Relaxed structures: WOF3

Biaxial strain was applied to WOF3 in the (100) plane. Positive strain is tensile. Indices refer to the conventional cell of the ordered crystal (Cmcm). The atoms and the rest of the lattice relaxed, so that the only stress is the imposed one.

WOF3 (Cmcm), relaxed in optB88-vdW (SIESTA):
{"group": "Cmcm", "cell": {"a": 8.205, "b": 5.576, "c": 5.551}, "sites": [["F", "4b", 0, 0.5, 0], ["F", "8g", 0.2275, 0.2719, 0.25], ["O", "4a", 0, 0, 0], ["W", "4c", 0, 0.2232, 0.25]]}

WOF3 (Cmcm), +0.8% biaxial strain in the (100) plane, relaxed in r2SCAN+rVV10 (our DFT code) (doubtful: two programs disagree under rVV10):
{"group": "Cmcm", "cell": {"a": 8.109, "b": 5.558, "c": 5.542}, "sites": [["F", "4b", 0, 0.5, 0], ["F", "8g", 0.2255, 0.278, 0.25], ["O", "4a", 0, 0, 0], ["W", "4c", 0, 0.2211, 0.25]]}

WOF3 (Cmcm), +0.8% biaxial strain in the (100) plane, relaxed in rVV10 (our DFT code) (doubtful: two programs disagree under rVV10):
{"group": "Cmcm", "cell": {"a": 8.27, "b": 5.634, "c": 5.611}, "sites": [["F", "4b", 0, 0.5, 0], ["F", "8g", 0.2253, 0.2735, 0.25], ["O", "4a", 0, 0, 0], ["W", "4c", 0, 0.2212, 0.25]]}

WOF3 (Cmcm), +0.8% biaxial strain in the (100) plane, relaxed in optB88-vdW (SIESTA):
{"group": "Cmcm", "cell": {"a": 8.174, "b": 5.62, "c": 5.595}, "sites": [["F", "4b", 0, 0.5, 0], ["F", "8g", 0.2279, 0.2719, 0.25], ["O", "4a", 0, 0, 0], ["W", "4c", 0, 0.2219, 0.25]]}

WOF3 (Cmcm), +1.6% biaxial strain in the (100) plane, relaxed in r2SCAN+rVV10 (our DFT code) (doubtful: two programs disagree under rVV10):
{"group": "Cmcm", "cell": {"a": 8.088, "b": 5.602, "c": 5.586}, "sites": [["F", "4b", 0, 0.5, 0], ["F", "8g", 0.2255, 0.2778, 0.25], ["O", "4a", 0, 0, 0], ["W", "4c", 0, 0.2197, 0.25]]}

WOF3 (Cmcm), +1.6% biaxial strain in the (100) plane, relaxed in rVV10 (our DFT code) (doubtful: two programs disagree under rVV10):
{"group": "Cmcm", "cell": {"a": 8.248, "b": 5.679, "c": 5.656}, "sites": [["F", "4b", 0, 0.5, 0], ["F", "8g", 0.2253, 0.2735, 0.25], ["O", "4a", 0, 0, 0], ["W", "4c", 0, 0.2198, 0.25]]}

WOF3 (Cmcm), +1.6% biaxial strain in the (100) plane, relaxed in optB88-vdW (SIESTA):
{"group": "Cmcm", "cell": {"a": 8.15, "b": 5.665, "c": 5.639}, "sites": [["F", "4b", 0, 0.5, 0], ["F", "8g", 0.2281, 0.2715, 0.25], ["O", "4a", 0, 0, 0], ["W", "4c", 0, 0.2204, 0.25]]}

WOF3 (Cmcm), +2.4% biaxial strain in the (100) plane, relaxed in r2SCAN+rVV10 (our DFT code) (doubtful: two programs disagree under rVV10):
{"group": "Cmcm", "cell": {"a": 8.069, "b": 5.646, "c": 5.63}, "sites": [["F", "4b", 0, 0.5, 0], ["F", "8g", 0.2254, 0.2776, 0.25], ["O", "4a", 0, 0, 0], ["W", "4c", 0, 0.2181, 0.25]]}

WOF3 (Cmcm), +2.4% biaxial strain in the (100) plane, relaxed in rVV10 (our DFT code) (doubtful: two programs disagree under rVV10):
{"group": "Cmcm", "cell": {"a": 8.227, "b": 5.723, "c": 5.701}, "sites": [["F", "4b", 0, 0.5, 0], ["F", "8g", 0.2253, 0.2735, 0.25], ["O", "4a", 0, 0, 0], ["W", "4c", 0, 0.2183, 0.25]]}

WOF3 (Cmcm), +2.4% biaxial strain in the (100) plane, relaxed in optB88-vdW (SIESTA):
{"group": "Cmcm", "cell": {"a": 8.113, "b": 5.709, "c": 5.683}, "sites": [["F", "4b", 0, 0.5, 0], ["F", "8g", 0.2287, 0.2712, 0.25], ["O", "4a", 0, 0, 0], ["W", "4c", 0, 0.2188, 0.25]]}

WOF3 (Cmcm), +2.4% biaxial strain in the (100) plane, other dimensions held, relaxed in r2SCAN+rVV10 (our DFT code) (doubtful: two programs disagree under rVV10):
{"group": "Cmcm", "cell": {"a": 8.129, "b": 5.646, "c": 5.63}, "sites": [["F", "4b", 0, 0.5, 0], ["F", "8g", 0.2237, 0.2778, 0.25], ["O", "4a", 0, 0, 0], ["W", "4c", 0, 0.2182, 0.25]]}

WOF3 (Cmcm), +2.4% biaxial strain in the (100) plane, other dimensions held, relaxed in rVV10 (our DFT code) (doubtful: two programs disagree under rVV10):
{"group": "Cmcm", "cell": {"a": 8.29, "b": 5.723, "c": 5.701}, "sites": [["F", "4b", 0, 0.5, 0], ["F", "8g", 0.2236, 0.2738, 0.25], ["O", "4a", 0, 0, 0], ["W", "4c", 0, 0.2184, 0.25]]}

WOF3 (Cmcm), +2.4% biaxial strain in the (100) plane, other dimensions held, relaxed in optB88-vdW (SIESTA):
{"group": "Cmcm", "cell": {"a": 8.198, "b": 5.709, "c": 5.683}, "sites": [["F", "4b", 0, 0.5, 0], ["F", "8g", 0.2263, 0.2716, 0.25], ["O", "4a", 0, 0, 0], ["W", "4c", 0, 0.2189, 0.25]]}
